Relaxed structures from a DFT study of Al on Si's site at the I3 (T2) stacking fault on (0001) in Si (P63/mmc)

They can include metastable forms, forms that only their symmetry keeps from distorting, and reference structures, such as a clean host or a free molecule. Many lattices were held, and may come from another functional. Learned potentials proposed many of the starting structures, and made any amorphous part.

The perfect crystal (Si), relaxed in r2SCAN with the lattice free:
{"group": "P6_3/mmc", "cell": {"a": 3.829, "c": 6.337}, "sites": [["Si", "4f", "1/3", "2/3", 0.5631]]}

A periodic cell with the fault and no guest (Si), relaxed in r2SCAN:
{"group": "P-6m2", "cell": {"a": 3.829, "c": 31.632}, "sites": [["Si", "2g", 0, 0, 0.0374], ["Si", "2g", 0, 0, 0.1629], ["Si", "2g", 0, 0, 0.2378], ["Si", "2g", 0, 0, 0.3631], ["Si", "2g", 0, 0, 0.4374], ["Si", "2h", "1/3", "2/3", 0.0627], ["Si", "2h", "1/3", "2/3", 0.1376], ["Si", "2h", "1/3", "2/3", 0.263], ["Si", "2h", "1/3", "2/3", 0.338], ["Si", "2i", "2/3", "1/3", 0.4625]]}

A periodic cell with the fault and a point defect at one site (1 Al and 239 Si atoms, charge -1), relaxed in r2SCAN:
240
Lattice="11.487 -6.632 0 0 13.264 0 0 0 31.6319" pbc="T T T"
Si 5.744 -3.315 0.024
Si 9.574 -3.316 0.024
Si 0 0 0.024
Si 3.829 0 0.023
Si 7.658 0 0.024
Si 1.915 3.316 0.023
Si 5.743 3.316 0.024
Si 9.573 3.317 0.024
Si 0.001 6.632 0.024
Si 3.829 6.632 0.024
Si 7.659 6.632 0.024
Si 1.915 9.949 0.024
Si 5.744 -3.315 2.392
Si 9.574 -3.316 2.391
Si 0.001 0 2.392
Si 3.829 0 2.392
Si 7.658 0 2.392
Si 1.915 3.316 2.392
Si 5.743 3.316 2.392
Si 9.573 3.317 2.392
Si 0.001 6.632 2.392
Si 3.829 6.632 2.392
Si 7.659 6.632 2.392
Si 1.915 9.949 2.391
Si 7.659 -4.421 3.191
Si 1.915 -1.105 3.193
Si 5.744 -1.104 3.193
Si 9.573 -1.105 3.191
Si 0.001 2.211 3.193
Si 3.829 2.211 3.193
Si 7.658 2.211 3.191
Si 1.915 5.527 3.193
Si 5.744 5.527 3.191
Si 9.574 5.527 3.193
Si 0.001 8.844 3.191
Si 3.829 8.844 3.191
Si 7.659 -4.421 5.559
Si 1.915 -1.104 5.562
Si 5.744 -1.104 5.562
Si 9.574 -1.106 5.558
Si 0.001 2.211 5.562
Si 3.829 2.211 5.562
Si 7.658 2.211 5.558
Si 1.915 5.527 5.562
Si 5.744 5.526 5.559
Si 9.573 5.527 5.562
Si 0.002 8.844 5.558
Si 3.829 8.844 5.559
Si 5.744 -3.317 6.358
Si 9.573 -3.316 6.362
Si 0.001 0 6.364
Si 3.829 0.001 6.364
Si 7.66 0.001 6.358
Si 1.915 3.316 6.364
Si 5.744 3.316 6.362
Si 9.573 3.314 6.358
Si -0.001 6.633 6.358
Si 3.831 6.634 6.358
Si 7.657 6.633 6.358
Si 1.915 9.949 6.362
Si 9.574 -3.317 8.731
Si 0 0 8.733
Si 3.83 0 8.732
Si 7.663 0.001 8.725
Si 11.485 0.003 8.725
Si 1.915 3.317 8.733
Si 5.743 3.315 8.731
Si 9.572 3.312 8.725
Si 3.832 6.636 8.725
Si 7.655 6.632 8.725
Si 5.746 9.945 8.725
Si 1.915 9.95 8.731
Si 7.659 -4.422 9.53
Si 1.916 -1.105 9.536
Si 5.751 -1.109 9.517
Si 9.575 -1.106 9.529
Si 0.001 2.211 9.536
Si 3.83 2.211 9.536
Si 7.658 2.21 9.53
Si 1.915 5.536 9.517
Si 5.742 5.527 9.53
Si 9.566 5.522 9.517
Si 0.001 8.844 9.53
Si 3.83 8.845 9.53
Si 7.66 -4.423 11.902
Si 1.915 -1.099 11.908
Si 5.751 -1.109 11.88
Si 9.576 -1.106 11.902
Si 0.007 2.207 11.908
Si 3.824 2.207 11.908
Si 7.656 2.209 11.902
Si 1.915 5.534 11.881
Si 5.741 5.526 11.902
Si 9.566 5.523 11.881
Si 0 8.845 11.902
Si 3.83 8.845 11.902
Si 5.747 -3.315 12.693
Si 9.577 -3.318 12.697
Si 3.849 -0.012 12.691
Si 7.659 -0.004 12.693
Si 1.915 3.339 12.692
Si 5.74 3.314 12.697
Si 9.57 3.317 12.693
Si 0.003 6.634 12.693
Si 3.827 6.634 12.693
Si 7.657 6.628 12.693
Si 11.468 6.62 12.691
Si 1.915 9.952 12.697
Si 3.874 -0.025 15.027
Si 7.676 -0.004 15.047
Si 11.482 0.016 15.047
Si 9.562 3.303 15.048
Si 1.915 3.367 15.027
Si 3.835 6.648 15.047
Si 7.642 6.628 15.047
Si 11.443 6.606 15.027
Si 5.756 9.935 15.048
Si 9.583 -3.322 15.051
Si 5.735 3.31 15.052
Si 1.915 9.959 15.052
Si 3.852 -2.216 15.825
Si 7.666 -2.215 15.832
Al 1.915 1.105 15.847
Si 5.76 1.088 15.825
Si 9.573 1.105 15.834
Si 0.007 4.444 15.825
Si 3.823 4.443 15.825
Si 7.652 4.417 15.832
Si 11.465 4.416 15.826
Si 1.915 7.745 15.832
Si 5.744 7.737 15.834
Si 9.557 7.72 15.825
Si 9.581 -5.532 18.202
Si 3.83 -2.201 18.202
Si 7.659 -2.212 18.206
Si 5.737 1.1 18.203
Si 9.573 1.105 18.208
Si 0.009 4.416 18.202
Si 3.821 4.418 18.202
Si 7.657 4.42 18.206
Si 1.915 7.738 18.206
Si 5.744 7.737 18.209
Si -0.001 11.062 18.203
Si 1.915 1.105 18.277
Si 5.741 -3.313 18.998
Si 9.577 -3.318 18.994
Si 0.003 0.001 19.027
Si 3.827 0.002 19.027
Si 7.655 0.001 18.998
Si 1.916 3.313 19.028
Si 5.74 3.314 18.993
Si 9.576 3.318 18.999
Si 0.002 6.627 18.999
Si 3.829 6.628 18.999
Si 7.663 6.633 18.998
Si 1.915 9.952 18.993
Si 9.574 -3.318 21.348
Si 5.741 3.314 21.347
Si 1.915 9.951 21.347
Si 5.745 -3.316 21.351
Si 3.843 -0.008 21.368
Si 7.658 -0.002 21.351
Si 1.915 3.331 21.368
Si 9.571 3.317 21.352
Si 0.001 6.633 21.352
Si 3.827 6.633 21.351
Si 7.658 6.63 21.351
Si 11.474 6.624 21.368
Si 7.659 -4.423 22.145
Si 1.915 -1.104 22.149
Si 9.574 -1.106 22.145
Si 0.001 2.21 22.149
Si 3.828 2.21 22.149
Si 7.657 2.21 22.145
Si 5.742 5.526 22.144
Si 0 8.845 22.145
Si 3.829 8.844 22.145
Si 5.752 -1.11 22.161
Si 1.914 5.536 22.162
Si 9.565 5.522 22.161
Si 7.659 -4.422 24.516
Si 1.915 -1.106 24.519
Si 5.749 -1.108 24.527
Si 9.574 -1.105 24.516
Si 0 2.212 24.519
Si 3.83 2.211 24.519
Si 7.658 2.21 24.516
Si 1.915 5.533 24.527
Si 5.743 5.527 24.516
Si 9.568 5.524 24.527
Si 0 8.844 24.516
Si 3.83 8.844 24.516
Si 9.572 -3.316 25.318
Si -0.001 0 25.318
Si 3.83 -0.001 25.318
Si 7.661 0.001 25.321
Si 11.485 0.003 25.321
Si 1.915 3.317 25.318
Si 5.744 3.316 25.318
Si 9.572 3.313 25.321
Si 3.831 6.634 25.321
Si 7.655 6.632 25.321
Si 1.915 9.948 25.318
Si 5.745 9.945 25.321
Si 5.744 -3.317 27.688
Si 9.572 -3.316 27.686
Si 0 0 27.686
Si 3.829 0 27.686
Si 7.66 0.001 27.688
Si 1.915 3.316 27.686
Si 5.744 3.317 27.686
Si 9.573 3.315 27.688
Si -0.001 6.633 27.688
Si 3.83 6.633 27.688
Si 7.657 6.633 27.688
Si 1.915 9.948 27.686
Si 7.659 -4.421 28.489
Si 1.915 -1.105 28.486
Si 5.744 -1.105 28.486
Si 9.573 -1.105 28.488
Si 0.001 2.211 28.486
Si 3.83 2.211 28.486
Si 7.658 2.211 28.488
Si 1.915 5.527 28.486
Si 5.744 5.527 28.489
Si 9.573 5.527 28.486
Si 0.001 8.843 28.488
Si 3.829 8.843 28.489
Si 7.659 -4.421 30.856
Si 1.915 -1.105 30.854
Si 5.744 -1.105 30.855
Si 9.574 -1.105 30.856
Si 0.001 2.211 30.854
Si 3.829 2.211 30.854
Si 7.658 2.211 30.856
Si 1.915 5.527 30.855
Si 5.744 5.527 30.856
Si 9.573 5.527 30.855
Si 0.001 8.843 30.856
Si 3.83 8.843 30.856

A periodic cell with the fault and a point defect at one site (1 Al and 239 Si atoms, charge -1), relaxed in r2SCAN:
240
Lattice="11.487 -6.632 0 0 13.264 0 0 0 31.6319" pbc="T T T"
Si 5.744 -3.316 0.022
Si 9.573 -3.316 0.024
Si 0 0 0.023
Si 3.829 0 0.024
Si 7.658 0 0.022
Si 1.914 3.316 0.024
Si 5.744 3.316 0.022
Si 9.573 3.316 0.024
Si 0 6.632 0.022
Si 3.829 6.632 0.022
Si 7.658 6.632 0.023
Si 1.915 9.948 0.024
Si 5.743 -3.316 2.389
Si 9.573 -3.316 2.392
Si 0 0 2.392
Si 3.829 0 2.392
Si 7.658 0 2.39
Si 1.914 3.316 2.392
Si 5.744 3.316 2.389
Si 9.572 3.316 2.392
Si 0 6.632 2.39
Si 3.829 6.632 2.39
Si 7.658 6.632 2.391
Si 1.915 9.948 2.392
Si 7.657 -4.421 3.189
Si 1.915 -1.105 3.193
Si 5.745 -1.106 3.191
Si 9.573 -1.104 3.191
Si 0.001 2.211 3.193
Si 3.83 2.211 3.19
Si 7.658 2.21 3.191
Si 1.915 5.528 3.191
Si 5.743 5.527 3.19
Si 9.573 5.527 3.193
Si 0 8.842 3.19
Si 3.83 8.842 3.191
Si 7.657 -4.42 5.557
Si 1.914 -1.105 5.561
Si 5.745 -1.106 5.559
Si 9.572 -1.103 5.56
Si 0 2.211 5.562
Si 3.831 2.212 5.557
Si 7.657 2.21 5.559
Si 1.915 5.528 5.559
Si 5.743 5.526 5.559
Si 9.573 5.527 5.561
Si 0 8.841 5.557
Si 3.83 8.842 5.559
Si 5.743 -3.316 6.362
Si 9.57 -3.314 6.357
Si 0 0 6.365
Si 3.831 0.002 6.356
Si 7.658 0 6.362
Si 1.917 3.317 6.356
Si 5.744 3.317 6.362
Si 9.573 3.314 6.357
Si 0 6.632 6.362
Si 3.829 6.632 6.362
Si 7.656 6.634 6.356
Si 1.915 9.945 6.356
Si 5.744 -3.317 8.732
Si 9.569 -3.311 8.723
Si 0.001 0.001 8.734
Si 3.833 0 8.722
Si 7.656 0.001 8.732
Si 1.917 3.318 8.722
Si 5.742 3.315 8.732
Si 9.571 3.313 8.723
Si 0 6.634 8.732
Si 3.829 6.63 8.732
Si 7.655 6.633 8.722
Si 1.916 9.943 8.722
Si 7.66 -4.422 9.53
Si 1.925 -1.112 9.516
Si 5.743 -1.106 9.531
Si 9.572 -1.103 9.531
Si -0.001 2.223 9.516
Si 3.827 2.209 9.531
Si 7.658 2.212 9.53
Si 1.914 5.526 9.531
Si 5.745 5.527 9.53
Si 9.563 5.522 9.516
Si 0 8.845 9.531
Si 3.83 8.841 9.53
Si 7.659 -4.421 11.903
Si 1.91 -1.103 11.879
Si 5.739 -1.102 11.903
Si 9.572 -1.109 11.904
Si -0.001 2.206 11.879
Si 3.827 2.209 11.904
Si 7.664 2.215 11.903
Si 1.914 5.521 11.903
Si 5.75 5.529 11.903
Si 9.578 5.53 11.878
Si 0 8.845 11.904
Si 3.825 8.844 11.903
Si 0.001 0.001 12.642
Si 5.742 -3.316 12.695
Si 9.576 -3.321 12.699
Si 3.821 -0.002 12.699
Si 7.656 0.001 12.692
Si 1.909 3.31 12.699
Si 5.744 3.316 12.695
Si 9.576 3.324 12.699
Si 0 6.631 12.695
Si 3.829 6.63 12.692
Si 7.667 6.632 12.698
Si 1.913 9.954 12.699
Si 5.737 -3.312 15.049
Si 7.658 0.001 15.044
Si 5.752 3.32 15.05
Si 0 6.624 15.05
Si 3.83 6.632 15.043
Si 9.551 -3.31 15.056
Al 0.001 0 15.052
Si 3.844 0.015 15.056
Si 1.936 3.321 15.056
Si 9.58 3.296 15.056
Si 7.645 6.648 15.056
Si 1.909 9.927 15.056
Si 3.82 -2.206 15.834
Si 7.648 -2.196 15.832
Si 5.759 1.107 15.832
Si 9.565 1.09 15.832
Si 0.001 4.41 15.834
Si 3.84 4.435 15.832
Si 7.668 4.427 15.834
Si 1.922 7.721 15.832
Si 5.727 7.739 15.831
Si 9.523 -5.497 15.861
Si 1.965 1.135 15.862
Si 0.001 10.995 15.861
Si 9.558 -5.518 18.216
Si 3.825 -2.209 18.21
Si 7.657 -2.209 18.207
Si 1.93 1.114 18.217
Si 5.745 1.105 18.207
Si 9.572 1.103 18.207
Si 0.001 4.416 18.209
Si 3.831 4.423 18.207
Si 7.663 4.424 18.209
Si 1.916 7.735 18.207
Si 5.743 7.738 18.206
Si 0.001 11.036 18.217
Si 5.741 -3.314 18.999
Si 9.57 -3.314 19.01
Si 0 0 18.986
Si 3.832 0.001 19.011
Si 7.658 0 19.003
Si 1.918 3.318 19.011
Si 5.747 3.317 18.999
Si 9.573 3.313 19.011
Si 0 6.629 19
Si 3.83 6.632 19.003
Si 7.656 6.634 19.011
Si 1.915 9.944 19.011
Si 0 0 21.339
Si 5.745 -3.316 21.352
Si 9.573 -3.311 21.358
Si 3.833 -0.003 21.358
Si 7.658 0 21.355
Si 1.915 3.321 21.358
Si 5.743 3.316 21.352
Si 9.568 3.313 21.358
Si 0 6.632 21.352
Si 3.83 6.632 21.355
Si 7.654 6.629 21.358
Si 1.919 9.944 21.358
Si 7.659 -4.421 22.148
Si 1.913 -1.105 22.145
Si 0.001 2.209 22.145
Si 3.829 2.21 22.148
Si 9.575 5.527 22.145
Si 0 8.842 22.149
Si 5.746 -1.107 22.153
Si 9.573 -1.102 22.153
Si 7.655 2.21 22.152
Si 1.915 5.53 22.152
Si 5.742 5.525 22.152
Si 3.833 8.841 22.152
Si 7.659 -4.421 24.519
Si 1.914 -1.105 24.516
Si 5.745 -1.106 24.522
Si 9.573 -1.103 24.522
Si 0.001 2.21 24.516
Si 3.83 2.211 24.519
Si 7.657 2.21 24.522
Si 1.915 5.529 24.521
Si 5.743 5.526 24.521
Si 9.574 5.527 24.516
Si 0.001 8.842 24.519
Si 3.832 8.842 24.521
Si 5.745 -3.317 25.321
Si 9.573 -3.316 25.318
Si 0 0 25.317
Si 3.829 0 25.317
Si 7.658 0 25.322
Si 1.914 3.316 25.317
Si 5.743 3.316 25.321
Si 9.573 3.316 25.317
Si 0 6.633 25.321
Si 3.829 6.632 25.321
Si 7.659 6.632 25.317
Si 1.915 9.948 25.317
Si 5.744 -3.316 27.688
Si 9.573 -3.316 27.686
Si 0 0 27.686
Si 3.829 0 27.685
Si 7.658 0 27.689
Si 1.914 3.316 27.686
Si 5.743 3.316 27.688
Si 9.573 3.316 27.686
Si 0 6.633 27.688
Si 3.829 6.632 27.688
Si 7.659 6.632 27.685
Si 1.915 9.948 27.686
Si 7.659 -4.422 28.487
Si 1.915 -1.105 28.486
Si 5.743 -1.105 28.487
Si 9.573 -1.106 28.487
Si 0.001 2.211 28.486
Si 3.829 2.21 28.487
Si 7.659 2.211 28.487
Si 1.915 5.526 28.487
Si 5.745 5.527 28.486
Si 9.573 5.527 28.486
Si 0 8.844 28.487
Si 3.829 8.843 28.487
Si 7.659 -4.421 30.855
Si 1.915 -1.105 30.855
Si 5.743 -1.105 30.855
Si 9.573 -1.106 30.855
Si 0 2.211 30.855
Si 3.829 2.211 30.855
Si 7.659 2.211 30.855
Si 1.915 5.526 30.855
Si 5.744 5.527 30.854
Si 9.573 5.527 30.854
Si 0 8.843 30.855
Si 3.829 8.843 30.854

A periodic cell with the fault and a point defect at one site (1 Al and 239 Si atoms, charge -1), relaxed in r2SCAN:
240
Lattice="11.487 -6.632 0 0 13.264 0 0 0 31.6319" pbc="T T T"
Si 5.743 -3.316 0.023
Si 9.573 -3.316 0.025
Si 0 0 0.025
Si 3.828 -0.001 0.025
Si 7.658 0 0.023
Si 1.914 3.316 0.025
Si 5.743 3.316 0.023
Si 9.572 3.316 0.025
Si 0 6.632 0.023
Si 3.829 6.632 0.023
Si 7.658 6.631 0.026
Si 1.914 9.948 0.025
Si 5.743 -3.316 2.39
Si 9.573 -3.316 2.394
Si -0.001 0 2.393
Si 3.828 0 2.394
Si 7.658 0 2.391
Si 1.913 3.316 2.394
Si 5.743 3.316 2.39
Si 9.572 3.316 2.394
Si 0 6.632 2.39
Si 3.829 6.632 2.391
Si 7.658 6.631 2.394
Si 1.914 9.949 2.394
Si 7.657 -4.421 3.191
Si 1.913 -1.105 3.196
Si 5.744 -1.106 3.191
Si 9.573 -1.104 3.192
Si 0 2.21 3.196
Si 3.83 2.212 3.191
Si 7.657 2.21 3.191
Si 1.914 5.528 3.191
Si 5.743 5.526 3.191
Si 9.573 5.527 3.196
Si 0 8.842 3.191
Si 3.83 8.842 3.191
Si 7.656 -4.42 5.558
Si 1.913 -1.104 5.565
Si 5.744 -1.106 5.559
Si 9.573 -1.103 5.56
Si 0 2.209 5.565
Si 3.83 2.212 5.558
Si 7.656 2.21 5.56
Si 1.914 5.529 5.56
Si 5.742 5.526 5.56
Si 9.574 5.527 5.565
Si 0 8.841 5.558
Si 3.831 8.842 5.559
Si 5.743 -3.316 6.364
Si 9.569 -3.313 6.357
Si 0 0 6.376
Si 3.832 0.002 6.357
Si 7.657 0 6.361
Si 1.917 3.319 6.357
Si 5.743 3.316 6.363
Si 9.571 3.312 6.357
Si 0 6.632 6.363
Si 3.829 6.632 6.361
Si 7.654 6.633 6.357
Si 1.915 9.944 6.356
Si 5.747 -3.318 8.734
Si 9.573 -3.312 8.722
Si 0 0 8.748
Si 3.832 -0.002 8.722
Si 7.657 0 8.73
Si 1.914 3.321 8.722
Si 5.739 3.315 8.734
Si 9.568 3.314 8.722
Si -0.001 6.636 8.734
Si 3.829 6.632 8.73
Si 7.655 6.63 8.722
Si 1.917 9.945 8.722
Si 7.664 -4.424 9.528
Si 1.93 -1.115 9.522
Si 5.745 -1.106 9.531
Si 9.571 -1.103 9.531
Si 0 2.228 9.522
Si 3.823 2.208 9.528
Si 7.655 2.209 9.531
Si 1.915 5.529 9.531
Si 5.742 5.527 9.532
Si 9.558 5.519 9.522
Si -0.001 8.849 9.528
Si 3.83 8.842 9.531
Si 7.668 -4.427 11.902
Si 1.964 -1.134 11.875
Si 5.761 -1.108 11.905
Si 9.566 -1.091 11.905
Si 3.819 2.204 11.902
Si 7.647 2.196 11.905
Si 0.001 2.268 11.875
Si 1.921 5.543 11.905
Si 5.726 5.525 11.905
Si 9.523 5.497 11.876
Si 3.838 8.83 11.905
Si -0.001 8.855 11.902
Si 5.75 -3.321 12.687
Si 9.578 -3.297 12.681
Al 0 0 12.685
Si 3.844 -0.016 12.68
Si 7.658 -0.001 12.693
Si 1.909 3.337 12.68
Si 5.736 3.312 12.687
Si 9.55 3.31 12.681
Si -0.001 6.641 12.688
Si 3.828 6.632 12.693
Si 7.643 6.616 12.68
Si 1.935 9.943 12.681
Si 5.746 -3.317 15.042
Si 9.576 -3.323 15.038
Si 3.822 0 15.038
Si 7.658 -0.001 15.045
Si 1.912 3.309 15.037
Si 5.741 3.315 15.042
Si 9.577 3.323 15.038
Si -0.001 6.634 15.042
Si 3.828 6.633 15.045
Si 7.667 6.633 15.038
Si 1.91 9.955 15.038
Si 0 -0.001 15.096
Si 3.829 -2.211 15.833
Si 7.664 -2.214 15.833
Si 5.739 1.102 15.833
Si 9.571 1.112 15.833
Si 0.001 4.42 15.833
Si 3.824 4.42 15.833
Si 7.658 4.422 15.833
Si 1.914 7.744 15.833
Si 5.748 7.734 15.833
Si 9.577 -5.529 15.858
Si 1.911 1.103 15.857
Si 0 11.058 15.858
Si 3.828 -2.21 18.208
Si 7.659 -2.212 18.207
Si 1.926 1.111 18.222
Si 5.744 1.105 18.207
Si 9.572 1.105 18.208
Si 0 4.419 18.207
Si 3.829 4.422 18.207
Si 7.659 4.422 18.207
Si 1.913 7.738 18.208
Si 5.743 7.737 18.207
Si 9.561 7.742 18.222
Si 0 11.041 18.222
Si 5.743 -3.316 19.002
Si 9.572 -3.313 19.011
Si 0.001 0 18.998
Si 3.834 -0.001 19.011
Si 7.658 -0.001 19.001
Si 1.916 3.319 19.01
Si 5.744 3.316 19.001
Si 9.57 3.313 19.01
Si 0 6.63 19.001
Si 3.828 6.633 19.001
Si 7.654 6.631 19.011
Si 1.917 9.946 19.011
Si 0 -0.001 21.349
Si 5.744 -3.317 21.354
Si 9.573 -3.313 21.359
Si 3.832 -0.003 21.359
Si 7.658 0 21.353
Si 1.914 3.319 21.358
Si 5.743 3.315 21.353
Si 9.569 3.314 21.359
Si 0 6.632 21.353
Si 3.829 6.632 21.353
Si 7.655 6.629 21.359
Si 1.918 9.946 21.359
Si 7.659 -4.422 22.15
Si 1.914 -1.105 22.149
Si 0.001 2.21 22.149
Si 3.829 2.21 22.149
Si 9.573 5.526 22.15
Si 0 8.842 22.15
Si 5.746 -1.107 22.152
Si 9.573 -1.103 22.152
Si 7.656 2.209 22.152
Si 1.914 5.529 22.152
Si 5.741 5.525 22.153
Si 3.832 8.841 22.153
Si 7.658 -4.422 24.52
Si 1.914 -1.106 24.519
Si 5.745 -1.106 24.522
Si 9.573 -1.104 24.522
Si 0 2.21 24.519
Si 3.829 2.211 24.519
Si 7.657 2.21 24.522
Si 1.915 5.528 24.521
Si 5.742 5.526 24.522
Si 9.573 5.526 24.52
Si 0 8.842 24.52
Si 3.831 8.842 24.522
Si 5.744 -3.317 25.322
Si 9.573 -3.316 25.319
Si 0 0 25.32
Si 3.829 -0.001 25.319
Si 7.658 0 25.322
Si 1.914 3.316 25.319
Si 5.743 3.315 25.322
Si 9.572 3.316 25.319
Si 0 6.633 25.321
Si 3.829 6.632 25.322
Si 7.658 6.631 25.319
Si 1.915 9.948 25.319
Si 5.744 -3.317 27.689
Si 9.572 -3.316 27.687
Si 0 0 27.688
Si 3.829 0 27.687
Si 7.658 0 27.689
Si 1.914 3.315 27.687
Si 5.743 3.315 27.689
Si 9.572 3.316 27.687
Si 0 6.632 27.689
Si 3.829 6.632 27.689
Si 7.658 6.632 27.687
Si 1.914 9.948 27.687
Si 7.659 -4.422 28.488
Si 1.914 -1.106 28.488
Si 5.743 -1.105 28.488
Si 9.573 -1.106 28.488
Si 0 2.21 28.488
Si 3.828 2.21 28.488
Si 7.658 2.211 28.488
Si 1.914 5.526 28.488
Si 5.744 5.527 28.488
Si 9.573 5.526 28.488
Si 0 8.843 28.488
Si 3.829 8.843 28.488
Si 7.658 -4.422 30.857
Si 1.914 -1.105 30.856
Si 5.743 -1.105 30.856
Si 9.572 -1.106 30.856
Si 0 2.21 30.856
Si 3.828 2.21 30.857
Si 7.658 2.211 30.856
Si 1.914 5.526 30.856
Si 5.744 5.527 30.856
Si 9.573 5.527 30.856
Si 0 8.843 30.857
Si 3.828 8.843 30.856
